Relaxed structures: Fm-3m Ir(100) on Fm-3m NbC(100)

5 cells of Ir(100) on 4 of NbC(100), with [031] along [011]; the film is strained by +4.4% and +4.4% in the plane and −3.0% along its normal. The learned potential PET-MAD placed the film on the substrate, for up to three pairs of terminations. DFT then relaxed up to 6 Å on each side of the interface, with the rest of the substrate held and the rest of the film rigid, and the same atoms of each slab alone.

The interface (C24Ir35Nb24), relaxed in r2SCAN+rVV10:
83
Lattice="6.3287 0 0 0 6.3287 0 0 0 38.4" pbc="T T F"
C 0.004 0 6.997
C 3.168 0 6.997
C 0.004 3.164 6.997
C 3.168 3.164 6.997
Nb 1.586 1.584 7.214
Nb 4.75 1.584 7.214
Nb 1.586 4.749 7.214
Nb 4.75 4.749 7.214
Nb 0.002 0 9.334
Nb 3.166 0 9.334
C 1.584 1.581 9.278
C 4.748 1.581 9.278
Nb 0.002 3.164 9.334
Nb 3.166 3.164 9.334
C 1.584 4.746 9.278
C 4.748 4.746 9.278
C 0 0 11.531
C 3.164 0 11.531
Nb 1.582 1.582 11.531
Nb 4.747 1.582 11.531
C 0 3.164 11.531
C 3.164 3.164 11.531
Nb 1.582 4.747 11.531
Nb 4.747 4.747 11.531
Nb 6.327 0.001 13.786
C 1.584 1.589 13.766
C 4.752 1.58 13.766
Nb 0.002 3.165 13.767
Nb 3.165 3.163 13.787
C 1.576 4.748 13.766
C 4.745 4.741 13.766
Nb 3.163 6.328 13.77
C -0.001 0.001 16.011
Nb 1.579 1.565 15.99
Nb 4.729 1.582 15.99
C 0 3.164 16.001
C 3.164 3.164 16.011
Nb 1.599 4.745 15.99
Nb 4.747 4.765 15.991
C 3.164 6.328 16.015
Nb 0 0.004 18.128
Nb 3.166 3.159 18.126
Nb 0 3.167 18.196
Nb 3.164 6.322 18.242
C 1.601 1.601 18.285
C 4.765 1.562 18.283
C 4.725 4.727 18.28
C 1.564 4.766 18.282
Ir 1.677 2.22 20.249
Ir 4.641 4.129 20.247
Ir 0.952 4.855 20.246
Ir 5.372 1.492 20.25
Ir 3.158 0.015 20.765
Ir 1.139 0.632 22.243
Ir 3.782 2.031 22.241
Ir 6.32 3.177 22.154
Ir 2.53 4.339 22.254
Ir 5.159 5.709 22.253
Ir 3.153 0.017 24.034
Ir 5.679 1.306 24.091
Ir 1.862 2.535 24.09
Ir 4.449 3.814 24.095
Ir 0.629 5.047 24.094
Ir 1.256 0.645 25.927
Ir 3.788 1.911 25.927
Ir 6.319 3.176 25.927
Ir 2.522 4.442 25.927
Ir 5.053 5.708 25.927
Ir 3.155 0.013 27.797
Ir 5.687 1.278 27.797
Ir 1.89 2.544 27.797
Ir 4.421 3.81 27.797
Ir 0.624 5.075 27.797
Ir 1.258 0.643 29.674
Ir 3.79 1.909 29.674
Ir 6.321 3.175 29.674
Ir 2.524 4.441 29.674
Ir 5.056 5.706 29.674
Ir 3.16 0.01 31.404
Ir 5.692 1.276 31.404
Ir 1.895 2.541 31.404
Ir 4.426 3.807 31.404
Ir 0.629 5.073 31.404

The strained slab of Fm-3m Ir(100) alone (Ir35), relaxed in r2SCAN+rVV10:
35
Lattice="6.3287 0 0 0 6.3287 0 0 0 24" pbc="T T F"
Ir 3.142 0.02 6.552
Ir 5.671 1.284 6.552
Ir 1.876 2.551 6.552
Ir 4.407 3.818 6.551
Ir 0.609 5.083 6.551
Ir 1.242 0.652 8.269
Ir 3.775 1.92 8.27
Ir 6.306 3.184 8.269
Ir 2.508 4.449 8.269
Ir 5.041 5.715 8.27
Ir 3.141 0.02 10.148
Ir 5.673 1.286 10.148
Ir 1.875 2.551 10.148
Ir 4.407 3.817 10.148
Ir 0.61 5.083 10.148
Ir 1.242 0.653 12
Ir 3.774 1.919 12
Ir 6.305 3.184 12
Ir 2.508 4.45 12
Ir 5.039 5.716 12
Ir 3.141 0.021 13.869
Ir 5.673 1.286 13.869
Ir 1.876 2.552 13.869
Ir 4.407 3.818 13.869
Ir 0.61 5.083 13.869
Ir 1.244 0.651 15.747
Ir 3.776 1.917 15.747
Ir 6.307 3.183 15.747
Ir 2.51 4.449 15.747
Ir 5.042 5.714 15.747
Ir 3.146 0.018 17.477
Ir 5.678 1.283 17.477
Ir 1.881 2.549 17.477
Ir 4.412 3.815 17.477
Ir 0.615 5.081 17.477
